Relaxed structures from a DFT study of N on P's site at the intrinsic stacking fault on (111) in AlP (F-43m)

They can include metastable forms, forms that only their symmetry keeps from distorting, and reference structures, such as a clean host or a free molecule. Many lattices were held, and may come from another functional. Learned potentials proposed many of the starting structures, and made any amorphous part.

A periodic cell with the fault and a point defect at one site (96 Al, 1 N and 95 P atoms), relaxed in r2SCAN:
192
Lattice="11.6084 -6.7021 0 0 13.4042 0 0 0 25.2968" pbc="T T T"
P 9.675 -3.353 2.37
P 3.867 -0.003 2.37
P 7.738 -0.001 2.355
P 1.931 3.349 2.37
P 5.791 3.342 2.372
P 9.672 3.352 2.37
P -0.001 6.715 2.372
P 3.869 6.701 2.355
P 7.74 6.699 2.37
P 5.816 10.044 2.372
P 1.935 10.054 2.37
P -0.001 13.403 2.369
Al 5.807 -1.121 3.152
Al 9.674 -1.114 3.152
Al -0.001 2.23 3.167
Al 3.856 2.225 3.18
Al 7.734 2.231 3.152
Al 1.933 5.588 3.152
Al 5.8 5.581 3.152
Al 9.675 5.585 3.167
Al -0.001 8.95 3.18
Al 3.873 8.933 3.152
Al 7.751 8.927 3.18
Al 1.931 12.287 3.168
P 1.932 -1.117 5.545
P 5.81 -1.123 5.523
P 9.674 -1.11 5.523
P -0.001 2.231 5.545
P 7.731 2.23 5.523
P 1.933 5.592 5.523
P 5.797 5.579 5.523
P 9.675 5.585 5.545
P 3.876 8.932 5.523
P 3.842 2.217 5.563
P 7.765 8.919 5.563
P -0.001 8.967 5.563
Al 3.875 -2.238 6.311
Al 7.747 -2.237 6.319
Al 5.798 1.11 6.319
Al 9.671 1.124 6.319
Al 0 4.474 6.311
Al 3.86 4.465 6.319
Al 7.733 4.464 6.311
Al 1.937 7.827 6.319
Al 5.81 7.812 6.319
Al 9.705 -5.605 6.382
Al 1.902 1.098 6.382
Al -0.001 11.206 6.382
P 3.876 -2.237 8.676
P 7.751 -2.236 8.689
P 5.798 1.108 8.689
P 9.67 1.127 8.689
P 0.001 4.475 8.676
P 3.859 4.467 8.689
P 7.733 4.464 8.676
P 1.94 7.83 8.688
P 5.811 7.81 8.689
P 9.73 -5.618 8.78
P 1.88 1.085 8.78
P 0 11.236 8.781
Al 5.812 -3.355 9.469
Al 9.686 -3.355 9.485
Al 3.861 -0.008 9.485
Al 7.74 0 9.486
Al 1.924 3.347 9.485
Al 5.798 3.347 9.469
Al 9.672 3.363 9.485
Al 0.001 6.71 9.468
Al 3.87 6.702 9.486
Al 7.749 6.694 9.485
Al 1.938 10.066 9.485
Al 0.001 0.001 9.843
P 5.82 -3.359 11.842
P 5.792 3.344 11.842
P 0.002 6.719 11.842
P 9.731 -3.439 11.853
N 0.001 0 11.852
P 3.767 -0.003 11.853
P 7.741 0.001 11.862
P 1.881 3.263 11.853
P 9.725 3.444 11.853
P 3.871 6.703 11.862
P 7.845 6.699 11.853
P 1.888 10.146 11.853
Al 9.966 -5.752 12.519
Al 1.646 0.949 12.519
Al 0.002 11.507 12.519
Al 7.78 -2.274 12.633
Al 3.877 -2.237 12.624
Al 5.751 1.104 12.633
Al 9.691 1.173 12.633
Al 3.832 4.428 12.633
Al 0.002 4.476 12.624
Al 7.735 4.465 12.624
Al 5.861 7.806 12.633
Al 1.921 7.875 12.632
P 9.729 -5.616 14.925
P 1.882 1.087 14.925
P 0.002 11.233 14.926
P 3.882 -2.24 15
P 7.755 -2.243 15.006
P 5.791 1.11 15.006
P 9.677 1.135 15.006
P 0.002 4.481 14.999
P 3.857 4.459 15.006
P 7.73 4.462 14.999
P 1.935 7.837 15.006
P 5.821 7.812 15.006
Al 5.815 -3.356 15.792
Al 9.693 -3.379 15.76
Al 0.002 0.001 15.844
Al 3.837 -0.001 15.759
Al 7.741 0.001 15.784
Al 1.918 3.323 15.76
Al 5.797 3.347 15.792
Al 9.691 3.382 15.76
Al 0.002 6.713 15.792
Al 3.871 6.703 15.784
Al 7.774 6.701 15.759
Al 1.921 10.083 15.759
P 9.678 -3.364 18.141
P 3.858 0.004 18.141
P 1.933 3.339 18.141
P 9.684 3.36 18.141
P 7.753 6.706 18.141
P 1.926 10.062 18.141
P 5.806 -3.351 18.162
P 0.001 0 18.2
P 7.74 0 18.157
P 5.805 3.351 18.162
P 0.001 6.703 18.162
P 3.87 6.702 18.157
Al 7.743 -4.47 18.948
Al 5.798 -1.112 18.942
Al 9.674 -1.126 18.942
Al 3.867 2.232 18.948
Al 7.748 2.238 18.942
Al 1.936 5.576 18.942
Al 5.813 5.59 18.942
Al 0.001 8.94 18.948
Al 3.862 8.94 18.942
Al 1.94 -1.12 18.963
Al 0.001 2.239 18.963
Al 9.67 5.583 18.963
P 7.74 -4.469 21.322
P 1.938 -1.119 21.335
P 5.802 -1.117 21.319
P 9.675 -1.121 21.319
P 0 2.237 21.335
P 3.869 2.233 21.322
P 7.742 2.235 21.319
P 1.934 5.581 21.319
P 5.807 5.585 21.319
P 9.671 5.583 21.335
P 0 8.937 21.322
P 3.867 8.938 21.319
Al 9.673 -5.585 22.123
Al 3.872 -2.236 22.125
Al 7.738 -2.235 22.113
Al 1.936 1.117 22.123
Al 5.805 1.117 22.113
Al 9.674 1.115 22.113
Al 0 4.471 22.125
Al 3.871 4.468 22.113
Al 7.736 4.466 22.125
Al 1.935 7.818 22.113
Al 5.804 7.819 22.113
Al 0 11.168 22.123
P 7.74 -2.236 24.489
P 1.934 1.116 24.497
P 5.802 1.115 24.489
P 9.673 1.118 24.489
P 0 4.472 24.501
P 3.868 4.466 24.489
P 7.734 4.464 24.501
P 1.934 7.82 24.489
P 5.805 7.817 24.489
P 9.673 7.818 24.497
P -0.001 11.169 24.497
P 3.874 11.166 24.501
Al 9.674 -3.352 25.29
Al 3.869 -0.002 25.29
Al 7.738 -0.001 25.279
Al 5.797 3.346 25.292
Al 1.934 3.35 25.29
Al 9.673 3.35 25.29
Al -0.001 6.709 25.292
Al 3.869 6.701 25.279
Al 7.738 6.701 25.29
Al 5.811 10.048 25.292
Al 1.935 10.052 25.29
Al -0.001 13.403 25.29

A periodic cell with the fault and a point defect at one site (96 Al, 1 N and 95 P atoms), relaxed in r2SCAN:
192
Lattice="11.6084 -6.7021 0 0 13.4042 0 0 0 25.2968" pbc="T T T"
P 5.806 -3.352 2.359
P 9.672 -3.352 2.351
P 3.869 -0.001 2.356
P 7.74 -0.003 2.359
P 9.671 3.35 2.359
P 1.934 3.35 2.356
P 5.805 3.35 2.351
P 0 6.703 2.359
P 3.868 6.703 2.359
P 7.737 6.699 2.359
P 1.934 10.051 2.351
P -0.001 13.403 2.356
Al 11.607 -4.469 3.148
Al 3.87 2.234 3.148
Al 1.934 12.285 3.149
Al 7.742 -4.471 3.153
Al 5.803 -1.118 3.151
Al 9.676 -1.12 3.153
Al 7.736 2.231 3.153
Al 1.934 5.583 3.151
Al 5.801 5.582 3.152
Al 9.674 5.584 3.151
Al 0 8.939 3.153
Al 3.869 8.938 3.153
P 1.933 -1.117 5.525
P 5.803 -1.118 5.525
P 9.679 -1.121 5.529
P -0.001 2.233 5.525
P 3.868 2.233 5.524
P 7.731 2.229 5.529
P 11.607 2.241 5.529
P 1.933 5.585 5.525
P 5.796 5.581 5.529
P 9.672 5.584 5.525
P 3.868 8.944 5.529
P 7.744 8.931 5.529
Al 3.868 -2.225 6.33
Al 7.739 -2.235 6.314
Al 1.933 1.116 6.315
Al 5.795 1.112 6.33
Al 9.672 1.116 6.314
Al 0.007 4.463 6.33
Al 3.86 4.463 6.329
Al 7.736 4.467 6.314
Al 11.606 4.477 6.33
Al 1.933 7.82 6.314
Al 5.803 7.819 6.314
Al 9.68 7.813 6.33
P 9.69 -5.592 8.709
P 3.865 -2.214 8.708
P 7.736 -2.233 8.685
P 1.933 1.117 8.691
P 5.785 1.11 8.708
P 9.672 1.117 8.687
P 0.014 4.456 8.708
P 3.852 4.456 8.708
P 7.739 4.469 8.685
P 1.933 7.817 8.685
P 5.802 7.82 8.687
P 0.001 11.19 8.709
Al 5.798 -3.348 9.483
Al 9.67 -3.35 9.481
Al 0.027 0.017 9.545
Al 3.84 0.017 9.544
Al 7.733 0.003 9.484
Al 11.607 -0.005 9.483
Al 1.933 3.319 9.544
Al 5.804 3.352 9.481
Al 9.676 3.354 9.484
Al 3.868 6.697 9.484
Al 7.741 6.705 9.484
Al 1.933 10.052 9.481
P 5.795 -3.346 11.86
P 9.667 -3.347 11.853
P 0.055 0.033 11.95
P 3.814 0.033 11.949
P 7.73 0.007 11.861
P 11.607 -0.009 11.86
P 1.934 3.287 11.949
P 5.809 3.355 11.852
P 9.682 3.356 11.861
P 3.87 6.693 11.861
P 7.746 6.709 11.861
P 1.934 10.048 11.853
Al 7.733 -2.23 12.645
Al 7.743 4.472 12.645
Al 1.934 7.814 12.645
Al 9.682 -5.576 12.657
Al 11.605 -2.245 12.656
Al 5.794 1.126 12.657
Al 9.673 1.118 12.651
Al 3.871 4.457 12.657
Al 5.803 7.82 12.651
Al 0.011 11.175 12.657
Al 3.857 11.175 12.657
Al 1.934 1.117 13.008
P 9.779 -5.579 15.025
P 7.727 -2.225 15.019
P 3.814 -2.146 15.025
N 1.936 1.117 15.016
P 5.702 1.123 15.025
P 9.675 1.118 15.026
P 0.05 4.376 15.024
P 3.823 4.377 15.024
P 7.753 4.477 15.019
P 1.936 7.805 15.019
P 5.805 7.821 15.026
P 0.057 11.258 15.025
Al 0.291 0.167 15.68
Al 3.581 0.168 15.679
Al 1.937 3.017 15.679
Al 5.764 -3.312 15.795
Al 9.67 -3.347 15.798
Al 7.687 0.019 15.795
Al 5.81 3.355 15.798
Al 9.716 3.389 15.794
Al 0.013 6.648 15.794
Al 3.859 6.649 15.795
Al 7.793 6.721 15.794
Al 1.936 10.049 15.798
P 0.054 0.031 18.075
P 3.82 0.031 18.075
P 1.937 3.291 18.075
P 9.677 -3.351 18.169
P 5.793 -3.345 18.16
P 7.73 0.01 18.161
P 5.806 3.351 18.169
P 9.689 3.357 18.16
P 0 6.688 18.16
P 3.874 6.688 18.16
P 7.753 6.712 18.16
P 1.937 10.055 18.169
Al 1.937 -1.103 18.947
Al 5.767 -1.093 18.898
Al 0.014 2.228 18.947
Al 3.861 2.228 18.947
Al 1.937 5.54 18.898
Al 9.715 5.609 18.898
Al 7.737 -4.457 18.951
Al 9.665 -1.118 18.951
Al 7.745 2.245 18.951
Al 5.817 5.584 18.951
Al 0.009 8.928 18.951
Al 3.865 8.929 18.951
P 7.737 -4.464 21.323
P 1.937 -1.115 21.318
P 5.787 -1.106 21.286
P 9.67 -1.116 21.323
P 0.004 2.232 21.319
P 3.87 2.233 21.319
P 7.745 2.238 21.323
P 1.937 5.563 21.286
P 5.812 5.586 21.322
P 9.695 5.596 21.285
P 0.003 8.93 21.323
P 3.87 8.931 21.323
Al 9.676 -5.584 22.107
Al 3.87 -2.234 22.107
Al 7.725 -2.225 22.099
Al 1.937 1.117 22.115
Al 5.806 1.118 22.107
Al 9.676 1.117 22.117
Al 0.001 4.467 22.107
Al 3.872 4.467 22.107
Al 7.757 4.477 22.098
Al 1.937 7.8 22.099
Al 5.806 7.819 22.117
Al 0.003 11.17 22.107
P 9.674 -5.587 24.482
P 3.871 -2.235 24.483
P 7.733 -2.231 24.477
P 1.936 1.116 24.488
P 5.806 1.116 24.483
P 9.675 1.116 24.49
P 0.001 4.468 24.482
P 3.871 4.468 24.482
P 7.747 4.471 24.476
P 1.935 7.81 24.477
P 5.805 7.818 24.49
P 0 11.169 24.482
Al 5.804 -3.351 25.281
Al 9.671 -3.35 25.271
Al 0 -0.001 25.278
Al 3.871 -0.001 25.278
Al 7.739 -0.001 25.28
Al 1.936 3.351 25.278
Al 5.809 3.353 25.271
Al 9.675 3.351 25.28
Al 0.001 6.7 25.281
Al 3.87 6.7 25.28
Al 7.741 6.701 25.28
Al 1.935 10.048 25.271

A periodic cell with the fault and a point defect at one site (96 Al, 1 N and 95 P atoms), relaxed in r2SCAN:
192
Lattice="11.6084 -6.7021 0 0 13.4042 0 0 0 25.2968" pbc="T T T"
Al 9.687 -3.358 0.02
Al 0.004 0.002 0.005
Al 3.868 0.002 0.005
Al 1.936 3.349 0.005
Al 5.793 3.344 0.021
Al 1.936 10.068 0.02
P 5.811 -3.352 2.366
P 9.701 -3.366 2.402
P 0.003 0.002 2.381
P 3.868 0.002 2.381
P 7.744 -0.004 2.366
P 1.936 3.348 2.381
P 5.78 3.337 2.403
P 9.669 3.35 2.365
P 0.003 6.708 2.366
P 3.869 6.708 2.366
P 7.736 6.698 2.365
P 1.936 10.084 2.402
Al 7.745 -4.472 3.16
Al 1.936 -1.079 3.217
Al 5.807 -1.118 3.157
Al 9.681 -1.119 3.16
Al 0.033 2.216 3.217
Al 3.839 2.216 3.217
Al 7.736 2.23 3.16
Al 1.936 5.587 3.157
Al 5.799 5.584 3.16
Al 9.672 5.584 3.157
Al 0 8.943 3.16
Al 3.872 8.943 3.16
P 7.743 -4.472 5.53
P 5.799 -1.114 5.524
P 9.679 -1.118 5.53
P 7.736 2.23 5.53
P 1.935 5.579 5.525
P 5.8 5.584 5.53
P 9.68 5.589 5.524
P -0.001 8.941 5.53
P 3.871 8.942 5.53
P 1.935 -1.047 5.613
P 0.061 2.199 5.613
P 3.81 2.199 5.613
Al 9.685 -5.578 6.319
Al 3.858 -2.227 6.319
Al 7.735 -2.231 6.304
Al 5.794 1.124 6.318
Al 9.674 1.117 6.321
Al 0 4.455 6.319
Al 3.87 4.455 6.319
Al 7.744 4.471 6.303
Al 1.935 7.814 6.304
Al 5.805 7.819 6.321
Al 0.012 11.177 6.319
Al 1.935 1.117 6.677
P 9.776 -5.589 8.68
P 7.729 -2.229 8.67
P 3.82 -2.142 8.68
N 1.934 1.117 8.686
P 5.7 1.113 8.68
P 9.673 1.117 8.69
P 0.054 4.38 8.68
P 3.814 4.38 8.68
P 7.748 4.473 8.67
P 1.934 7.808 8.67
P 5.803 7.819 8.69
P 0.048 11.262 8.68
Al 9.674 -3.352 9.449
Al 0.29 0.168 9.357
Al 3.578 0.168 9.357
Al 1.934 3.016 9.357
Al 5.803 3.35 9.449
Al 1.934 10.054 9.449
Al 5.767 -3.31 9.464
Al 7.685 0.011 9.464
Al 9.709 3.392 9.464
Al 0.017 6.65 9.464
Al 3.852 6.65 9.464
Al 7.791 6.713 9.464
P 5.791 -3.343 11.837
P 9.664 -3.346 11.826
P 0.053 0.031 11.76
P 3.814 0.031 11.76
P 7.724 0.006 11.837
P 1.934 3.288 11.76
P 5.812 3.356 11.826
P 9.685 3.359 11.837
P 0 6.687 11.837
P 3.867 6.687 11.837
P 7.752 6.709 11.836
P 1.934 10.043 11.826
Al 9.705 -5.585 12.595
Al 3.852 -2.207 12.595
Al 7.731 -2.23 12.627
Al 5.771 1.117 12.595
Al 9.672 1.117 12.622
Al 0.014 4.44 12.595
Al 3.853 4.44 12.595
Al 7.745 4.472 12.626
Al 1.934 7.811 12.627
Al 5.803 7.819 12.622
Al 0.016 11.197 12.595
Al 1.934 1.117 12.684
P 9.684 -5.591 14.983
P 3.869 -2.222 14.983
P 7.741 -2.236 15.004
P 1.934 1.117 15.045
P 5.793 1.111 14.983
P 9.673 1.117 15.002
P 0.01 4.462 14.983
P 3.859 4.461 14.983
P 7.735 4.466 15.004
P 1.934 7.823 15.004
P 5.804 7.819 15.002
P 0 11.182 14.983
Al 9.682 -3.356 15.781
Al 5.8 -3.347 15.786
Al 3.874 -0.003 15.808
Al 7.733 0.001 15.785
Al 5.795 3.346 15.781
Al 1.934 3.357 15.808
Al 9.677 3.355 15.785
Al 0.001 6.697 15.786
Al 3.867 6.697 15.785
Al 7.744 6.704 15.785
Al 11.603 6.7 15.807
Al 1.934 10.064 15.78
P 9.676 -3.352 18.157
P 5.803 -3.349 18.162
P 3.873 -0.002 18.178
P 7.737 0.001 18.161
P 1.935 3.355 18.179
P 5.802 3.35 18.157
P 9.675 3.353 18.161
P 0.001 6.7 18.162
P 3.869 6.7 18.161
P 7.741 6.703 18.161
P 11.605 6.701 18.177
P 1.935 10.056 18.157
Al 7.74 -4.467 18.953
Al 11.607 -4.467 18.963
Al 5.808 -1.119 18.966
Al 9.673 -1.118 18.953
Al 3.872 2.236 18.963
Al 7.739 2.235 18.953
Al 1.935 5.59 18.967
Al 5.805 5.584 18.953
Al 9.67 5.583 18.966
Al 0.001 8.937 18.953
Al 3.868 8.937 18.953
Al 1.935 12.285 18.963
P 7.741 -4.468 21.329
P 1.935 -1.118 21.337
P 5.809 -1.119 21.342
P 9.676 -1.118 21.329
P 0 2.235 21.337
P 3.871 2.235 21.337
P 7.738 2.234 21.329
P 1.936 5.59 21.342
P 5.804 5.584 21.329
P 9.671 5.583 21.342
P 0.002 8.938 21.329
P 3.87 8.938 21.329
Al 9.674 -5.585 22.131
Al 3.871 -2.234 22.131
Al 7.746 -2.237 22.133
Al 1.936 1.117 22.128
Al 5.806 1.117 22.131
Al 9.674 1.118 22.12
Al 0.001 4.469 22.131
Al 3.87 4.469 22.131
Al 7.734 4.465 22.133
Al 1.936 7.827 22.133
Al 5.805 7.819 22.12
Al 0.001 11.17 22.131
P 9.676 -5.586 24.507
P 3.871 -2.232 24.507
P 7.752 -2.24 24.51
P 1.936 1.118 24.502
P 5.804 1.116 24.507
P 9.675 1.117 24.494
P 0.003 4.468 24.507
P 3.869 4.468 24.507
P 7.728 4.462 24.509
P 1.936 7.833 24.51
P 5.806 7.82 24.494
P 0.001 11.173 24.507
Al 5.809 -3.351 25.291
Al 7.743 -0.002 25.291
Al 9.671 3.351 25.29
Al 0.002 6.706 25.291
Al 3.87 6.706 25.291
Al 7.738 6.7 25.29

A periodic cell with the fault and a point defect at one site (96 Al, 1 N and 95 P atoms), relaxed in r2SCAN:
192
Lattice="11.6084 -6.7021 0 0 13.4042 0 0 0 25.2968" pbc="T T T"
P 9.674 -3.351 2.345
P 5.798 -3.347 2.34
P 3.871 0 2.346
P 1.936 3.351 2.345
P 5.813 3.355 2.34
P 9.674 3.351 2.345
P 0.001 6.694 2.34
P 7.739 6.702 2.345
P 1.936 10.053 2.346
P 0.001 0 2.352
P 7.74 0 2.354
P 3.87 6.702 2.354
Al 7.736 -4.466 3.134
Al 1.937 -1.118 3.142
Al 5.804 -1.117 3.145
Al 9.675 -1.119 3.144
Al 0.001 2.235 3.141
Al 3.875 2.237 3.134
Al 7.741 2.235 3.144
Al 1.935 5.584 3.144
Al 5.807 5.585 3.144
Al 9.674 5.585 3.141
Al 0.001 8.931 3.134
Al 3.869 8.937 3.145
P 7.737 -4.467 5.51
P 1.935 -1.117 5.516
P 5.804 -1.119 5.52
P 9.675 -1.116 5.52
P 0 2.235 5.515
P 3.871 2.235 5.51
P 7.737 2.236 5.52
P 1.932 5.586 5.519
P 5.804 5.583 5.52
P 9.673 5.585 5.516
P 0 8.935 5.51
P 3.87 8.938 5.52
Al 9.672 -5.584 6.306
Al 3.868 -2.233 6.317
Al 7.741 -2.235 6.311
Al 1.936 1.118 6.306
Al 5.802 1.116 6.311
Al 9.674 1.119 6.311
Al 0 4.466 6.316
Al 3.867 4.467 6.311
Al 7.74 4.469 6.317
Al 1.934 7.821 6.311
Al 5.806 7.818 6.311
Al 0 11.169 6.306
P 9.672 -5.585 8.68
P 3.865 -2.232 8.693
P 7.742 -2.237 8.686
P 11.607 -2.238 8.692
P 1.933 1.117 8.68
P 5.798 1.115 8.686
P 9.673 1.122 8.686
P 3.864 4.465 8.686
P 7.741 4.47 8.693
P 11.607 4.469 8.68
P 1.933 7.824 8.686
P 5.807 7.817 8.686
Al 11.607 -6.702 9.476
Al 5.803 -3.351 9.481
Al 9.673 -3.359 9.495
Al 3.861 0.003 9.495
Al 7.738 0 9.48
Al 11.607 0 9.481
Al 1.933 3.344 9.495
Al 5.803 3.351 9.481
Al 9.679 3.356 9.496
Al 3.868 6.702 9.479
Al 7.745 6.705 9.496
Al 1.927 10.058 9.496
P 11.607 -6.702 11.856
P 5.802 -3.351 11.859
P 9.675 -3.369 11.881
P 3.851 0.007 11.881
P 7.738 0 11.859
P 1.931 3.332 11.88
P 5.804 3.351 11.859
P 9.688 3.363 11.881
P -0.001 6.702 11.859
P 3.868 6.702 11.858
P 7.755 6.71 11.881
P 1.919 10.065 11.881
Al 9.701 -5.601 12.71
Al 3.868 -2.234 12.659
Al 7.74 -2.236 12.654
Al 11.607 -2.235 12.658
Al 1.905 1.1 12.71
Al 5.8 1.116 12.654
Al 9.674 1.121 12.654
Al 3.865 4.465 12.654
Al 7.738 4.468 12.658
Al 1.933 7.823 12.654
Al 5.806 7.818 12.654
Al -0.001 11.204 12.71
P 3.864 -2.231 15.032
P 7.742 -2.238 15.031
P 5.8 1.116 15.031
P 9.675 1.121 15.031
P 0 4.461 15.032
P 3.867 4.464 15.031
P 7.745 4.471 15.032
P 1.934 7.823 15.031
P 5.809 7.818 15.031
P 9.733 -5.62 15.111
P 1.875 1.082 15.111
P 0 11.239 15.111
Al 9.672 -3.365 15.819
Al 5.799 -3.349 15.809
Al 3.859 0.008 15.819
Al 7.74 0 15.816
Al 1.937 3.338 15.819
Al 5.81 3.353 15.809
Al 9.687 3.356 15.819
Al 0.001 6.696 15.809
Al 3.87 6.702 15.816
Al 7.75 6.71 15.819
Al 1.922 10.058 15.819
Al 0 0 16.171
P 9.728 -3.44 18.18
P 5.797 -3.347 18.177
N 0.002 -0.001 18.177
P 3.769 -0.002 18.18
P 7.741 -0.001 18.184
P 1.885 3.263 18.18
P 5.816 3.356 18.176
P 9.726 3.439 18.18
P 0.002 6.691 18.176
P 3.872 6.702 18.184
P 7.844 6.699 18.18
P 1.887 10.142 18.18
Al 1.648 -0.951 18.845
Al 0.003 1.9 18.843
Al 9.966 5.75 18.844
Al 7.742 -4.47 18.951
Al 9.689 -1.17 18.955
Al 5.754 -1.103 18.956
Al 3.87 2.233 18.951
Al 7.779 2.271 18.956
Al 1.923 5.533 18.955
Al 5.858 5.599 18.956
Al 0.002 8.937 18.951
Al 3.833 8.973 18.956
P 1.885 -1.087 21.238
P 0.002 2.173 21.236
P 9.728 5.614 21.237
P 7.743 -4.47 21.324
P 5.796 -1.109 21.322
P 9.674 -1.131 21.321
P 3.87 2.233 21.325
P 7.754 2.238 21.322
P 1.939 5.571 21.321
P 5.817 5.593 21.321
P 0.002 8.938 21.325
P 3.859 8.941 21.322
Al 9.687 -5.592 22.108
Al 3.834 -2.212 22.059
Al 7.731 -2.238 22.111
Al 1.927 1.111 22.108
Al 5.809 1.126 22.111
Al 9.683 1.109 22.111
Al 0.003 4.423 22.058
Al 3.882 4.465 22.111
Al 7.78 4.489 22.059
Al 1.93 7.811 22.111
Al 5.804 7.828 22.111
Al 0.003 11.182 22.108
P 3.852 -2.223 24.446
P 0.002 4.445 24.445
P 7.761 4.479 24.446
P 9.677 -5.587 24.479
P 7.735 -2.233 24.483
P 1.935 1.116 24.479
P 5.81 1.121 24.483
P 9.677 1.111 24.483
P 3.877 4.469 24.483
P 1.935 7.813 24.483
P 5.802 7.823 24.483
P 0.002 11.172 24.479
Al 9.675 -3.353 25.267
Al 5.79 -3.342 25.259
Al 0.002 0 25.276
Al 3.871 0.002 25.268
Al 7.741 -0.001 25.277
Al 1.938 3.35 25.267
Al 5.823 3.36 25.259
Al 9.677 3.35 25.267
Al 0.002 6.682 25.259
Al 3.871 6.702 25.277
Al 7.741 6.703 25.267
Al 1.935 10.052 25.268

A periodic cell with the fault and a point defect at one site (96 Al, 1 N and 95 P atoms), relaxed in r2SCAN:
192
Lattice="11.6084 -6.7021 0 0 13.4042 0 0 0 25.2968" pbc="T T T"
Al 9.672 -3.363 0.001
Al 3.859 0.009 0.001
Al 7.739 0.001 -0.001
Al 1.937 3.339 0.001
Al 9.686 3.357 0.001
Al 3.87 6.703 -0.001
Al 7.75 6.711 0.001
Al 1.923 10.059 0
Al 0 0.001 0.35
P 9.727 -3.438 2.362
P 5.795 -3.344 2.357
N 0 0.001 2.358
P 3.767 -0.001 2.362
P 7.739 0.001 2.368
P 1.881 3.264 2.362
P 5.814 3.358 2.357
P 9.723 3.442 2.362
P 0 6.692 2.357
P 3.869 6.703 2.367
P 7.842 6.701 2.362
P 1.885 10.144 2.362
Al 1.645 -0.948 3.025
Al 0 1.9 3.026
Al 9.964 5.754 3.026
Al 7.741 -4.468 3.133
Al 9.687 -1.168 3.138
Al 5.752 -1.101 3.138
Al 3.868 2.234 3.133
Al 7.777 2.273 3.138
Al 1.921 5.534 3.138
Al 5.856 5.601 3.138
Al 0 8.939 3.133
Al 3.831 8.975 3.138
P 1.882 -1.085 5.418
P 0 2.175 5.419
P 9.726 5.617 5.419
P 7.741 -4.468 5.506
P 5.793 -1.107 5.504
P 9.672 -1.129 5.504
P 3.867 2.234 5.506
P 7.751 2.24 5.504
P 1.936 5.573 5.504
P 5.815 5.595 5.504
P 0 8.94 5.506
P 3.857 8.942 5.504
Al 3.83 -2.21 6.241
Al 0 4.424 6.241
Al 7.778 4.492 6.241
Al 9.684 -5.59 6.291
Al 7.729 -2.236 6.293
Al 1.924 1.112 6.29
Al 5.806 1.128 6.293
Al 9.681 1.111 6.293
Al 3.879 4.467 6.293
Al 1.927 7.813 6.293
Al 5.802 7.83 6.293
Al 0 11.184 6.29
P 3.85 -2.222 8.628
P 0 4.447 8.628
P 7.758 4.48 8.628
P 9.675 -5.585 8.661
P 7.734 -2.232 8.664
P 1.933 1.117 8.661
P 5.807 1.122 8.664
P 9.675 1.114 8.664
P 3.874 4.47 8.664
P 1.933 7.816 8.664
P 5.801 7.824 8.664
P 0 11.173 8.661
Al 5.788 -3.341 9.446
Al 5.82 3.361 9.446
Al 0 6.685 9.446
Al 9.673 -3.351 9.456
Al 0 0.001 9.463
Al 3.868 0.002 9.455
Al 7.739 0.001 9.461
Al 1.935 3.351 9.456
Al 9.675 3.352 9.456
Al 3.869 6.703 9.461
Al 7.74 6.704 9.456
Al 1.933 10.054 9.455
P 5.798 -3.347 11.83
P 9.674 -3.35 11.837
P 0 0.001 11.842
P 3.869 0 11.837
P 7.739 0.001 11.84
P 1.934 3.352 11.837
P 5.81 3.355 11.83
P 9.673 3.352 11.837
P 0 6.696 11.83
P 3.869 6.703 11.84
P 7.738 6.702 11.837
P 1.935 10.054 11.837
Al 9.672 -5.584 12.635
Al 3.868 -2.233 12.64
Al 7.736 -2.235 12.632
Al 1.935 1.118 12.635
Al 5.804 1.121 12.632
Al 9.676 1.116 12.632
Al 0 4.468 12.641
Al 3.872 4.467 12.632
Al 7.74 4.47 12.64
Al 1.932 7.819 12.632
Al 5.804 7.823 12.632
Al 0 11.17 12.635
P 9.673 -5.584 15.016
P 3.871 -2.234 15.022
P 7.739 -2.235 15.014
P 1.935 1.118 15.016
P 5.802 1.118 15.014
P 9.675 1.119 15.014
P 0 4.471 15.023
P 3.869 4.467 15.014
P 7.737 4.468 15.023
P 1.933 7.821 15.014
P 5.806 7.82 15.014
P 0 11.171 15.016
Al 5.808 -3.353 15.814
Al 9.673 -3.351 15.812
Al 0 0.001 15.808
Al 3.869 0.001 15.812
Al 7.739 0.001 15.803
Al 5.8 3.349 15.814
Al 1.935 3.351 15.812
Al 9.674 3.352 15.812
Al 0 6.708 15.814
Al 3.869 6.703 15.803
Al 7.739 6.704 15.812
Al 1.934 10.054 15.812
P 5.815 -3.356 18.19
P 9.676 -3.351 18.187
P 0 0.001 18.182
P 3.868 -0.001 18.187
P 7.739 0.001 18.176
P 5.794 3.346 18.19
P 1.933 3.351 18.187
P 9.674 3.354 18.187
P 0 6.715 18.19
P 3.87 6.703 18.176
P 7.741 6.702 18.187
P 1.935 10.056 18.187
Al 7.751 -4.474 18.997
Al 1.932 -1.115 18.983
Al 5.806 -1.118 18.972
Al 9.675 -1.113 18.972
Al 0 2.231 18.983
Al 3.858 2.228 18.997
Al 7.736 2.234 18.972
Al 1.934 5.589 18.972
Al 5.802 5.584 18.972
Al 9.677 5.588 18.983
Al 3.873 8.937 18.972
Al 0 8.95 18.997
P 5.808 -1.12 21.344
P 9.676 -1.111 21.344
P 7.734 2.234 21.344
P 1.933 5.591 21.344
P 5.801 5.582 21.344
P 3.875 8.936 21.344
P 7.765 -4.482 21.378
P 1.933 -1.115 21.359
P 0 2.232 21.359
P 3.844 2.22 21.378
P 9.676 5.587 21.359
P 0 8.966 21.379
Al 3.872 -2.234 22.137
Al 7.745 -2.235 22.138
Al 5.8 1.114 22.138
Al 9.673 1.124 22.138
Al 0 4.471 22.137
Al 3.864 4.467 22.138
Al 7.737 4.468 22.137
Al 1.936 7.826 22.138
Al 5.809 7.816 22.138
Al 9.706 -5.602 22.194
Al 1.904 1.1 22.194
Al 0 11.207 22.194
P 3.864 -2.23 24.505
P 7.743 -2.235 24.507
P 5.801 1.116 24.507
P 9.674 1.122 24.508
P 0 4.462 24.505
P 3.866 4.467 24.507
P 7.745 4.472 24.505
P 1.935 7.824 24.507
P 5.808 7.818 24.507
P 9.733 -5.618 24.589
P 1.876 1.084 24.589
P 0 11.239 24.589
Al 5.8 -3.347 25.285
Al 5.809 3.355 25.285
Al 0 6.698 25.285
